Relaxed structures: HfTlAlAs2

In HfTlAlAs2, every As atom was replaced by P or Bi. Each began in the structure of HfTlAlAs2, and the atoms and the lattice relaxed within its symmetry.

HfTlAlP2 (P-4m2), held on the lattice of HfTlAlAs2, relaxed in PBEsol (Quantum ESPRESSO):
{"group": "P-4m2", "cell": {"a": 4.056, "c": 7.915}, "sites": [["Al", "1a", 0, 0, 0], ["Hf", "1b", 0.5, 0.5, 0], ["P", "2g", 0, 0.5, 0.8084], ["Tl", "1d", 0, 0, 0.5]]}
